Relaxed structures: Ca2AuZn2As3

In Ca2AuZn2As3, one As atom in 18 (3-fold site) was replaced by P or Sb. All runs used one cell of 48 atoms, in which the atoms and the lattice relaxed.

Ca2AuZn2As3 (P63/mmc), relaxed in r2SCAN (VASP):
{"group": "P6_3/mmc", "cell": {"a": 4.29, "c": 21.865}, "sites": [["As", "2c", "1/3", "2/3", 0.25], ["As", "4f", "1/3", "2/3", 0.5753], ["Au", "2d", "1/3", "2/3", 0.75], ["Ca", "4e", 0, 0, 0.1567], ["Zn", "4f", "1/3", "2/3", 0.0421]]}

Ca2AuZn2As3 (P63/mmc), relaxed in PBEsol (VASP):
{"group": "P6_3/mmc", "cell": {"a": 4.269, "c": 21.553}, "sites": [["As", "2c", "1/3", "2/3", 0.25], ["As", "4f", "1/3", "2/3", 0.5761], ["Au", "2d", "1/3", "2/3", 0.75], ["Ca", "4e", 0, 0, 0.1567], ["Zn", "4f", "1/3", "2/3", 0.0426]]}

P substituting for As (3-fold site) in Ca2AuZn2As3 (P63/mmc), 1 in 18, relaxed in r2SCAN (VASP):
{"group": "P-62m", "cell": {"a": 7.407, "c": 21.863}, "sites": [["As", "2c", "1/3", "2/3", 0], ["As", "2e", 0, 0, 0.325], ["As", "3g", 0, 0.6667, 0.5], ["As", "4h", "1/3", "2/3", 0.325], ["As", "6i", 0, 0.6667, 0.1743], ["Au", "1b", 0, 0, 0.5], ["Au", "2d", "1/3", "2/3", 0.5], ["Au", "3f", 0, 0.6785, 0], ["Ca", "6i", 0, 0.3333, 0.4065], ["Ca", "6i", 0, 0.3336, 0.0925], ["P", "1a", 0, 0, 0], ["Zn", "2e", 0, 0, 0.2074], ["Zn", "4h", "1/3", "2/3", 0.2074], ["Zn", "6i", 0, 0.6667, 0.2918]]}

P substituting for As (3-fold site) in Ca2AuZn2As3 (P63/mmc), 1 in 18, relaxed in PBEsol (VASP):
{"group": "P-62m", "cell": {"a": 7.371, "c": 21.554}, "sites": [["As", "2d", "1/3", "2/3", 0.5], ["As", "2e", 0, 0, 0.1741], ["As", "3f", 0, 0.3333, 0], ["As", "4h", "1/3", "2/3", 0.1742], ["As", "6i", 0, 0.3333, 0.3265], ["Au", "1a", 0, 0, 0], ["Au", "2c", "1/3", "2/3", 0], ["Au", "3g", 0, 0.3219, 0.5], ["Ca", "6i", 0, 0.6666, 0.4073], ["Ca", "6i", 0, 0.6667, 0.0934], ["P", "1b", 0, 0, 0.5], ["Zn", "2e", 0, 0, 0.2929], ["Zn", "4h", "1/3", "2/3", 0.293], ["Zn", "6i", 0, 0.3333, 0.2077]]}

Sb substituting for As (3-fold site) in Ca2AuZn2As3 (P63/mmc), 1 in 18, relaxed in r2SCAN (VASP):
{"group": "P31m", "cell": {"a": 7.471, "c": 21.875}, "sites": [["As", "1a", 0, 0, 0.5758], ["As", "1a", 0, 0, 0.9236], ["As", "2b", "1/3", "2/3", 0.2472], ["As", "2b", "1/3", "2/3", 0.576], ["As", "2b", "1/3", "2/3", 0.9235], ["As", "3c", 0, 0.6667, 0.7497], ["As", "3c", 0, 0.6669, 0.4261], ["As", "3c", 0, 0.6674, 0.0735], ["Au", "1a", 0, 0, 0.7498], ["Au", "2b", "1/3", "2/3", 0.7498], ["Au", "3c", 0, 0.6533, 0.2526], ["Ca", "3c", 0, 0.3331, 0.6576], ["Ca", "3c", 0, 0.3332, 0.8421], ["Ca", "3c", 0, 0.3362, 0.3457], ["Ca", "3c", 0, 0.3384, 0.1538], ["Sb", "1a", 0, 0, 0.2482], ["Zn", "1a", 0, 0, 0.0409], ["Zn", "1a", 0, 0, 0.4589], ["Zn", "2b", "1/3", "2/3", 0.0402], ["Zn", "2b", "1/3", "2/3", 0.4593], ["Zn", "3c", 0, 0.6664, 0.5437], ["Zn", "3c", 0, 0.6667, 0.956]]}

Sb substituting for As (3-fold site) in Ca2AuZn2As3 (P63/mmc), 1 in 18, relaxed in PBEsol (VASP):
{"group": "P31m", "cell": {"a": 7.43, "c": 21.569}, "sites": [["As", "1a", 0, 0, 0.5762], ["As", "1a", 0, 0, 0.9229], ["As", "2b", "1/3", "2/3", 0.2449], ["As", "2b", "1/3", "2/3", 0.5765], ["As", "2b", "1/3", "2/3", 0.9228], ["As", "3c", 0, 0.6667, 0.7496], ["As", "3c", 0, 0.6667, 0.4251], ["As", "3c", 0, 0.6677, 0.0743], ["Au", "1a", 0, 0, 0.7498], ["Au", "2b", "1/3", "2/3", 0.7497], ["Au", "3c", 0, 0.6531, 0.2552], ["Ca", "3c", 0, 0.3331, 0.6569], ["Ca", "3c", 0, 0.3332, 0.8426], ["Ca", "3c", 0, 0.3348, 0.3456], ["Ca", "3c", 0, 0.3392, 0.154], ["Sb", "1a", 0, 0, 0.2466], ["Zn", "1a", 0, 0, 0.0416], ["Zn", "1a", 0, 0, 0.458], ["Zn", "2b", "1/3", "2/3", 0.0411], ["Zn", "2b", "1/3", "2/3", 0.4584], ["Zn", "3c", 0, 0.6665, 0.5438], ["Zn", "3c", 0, 0.6667, 0.9559]]}
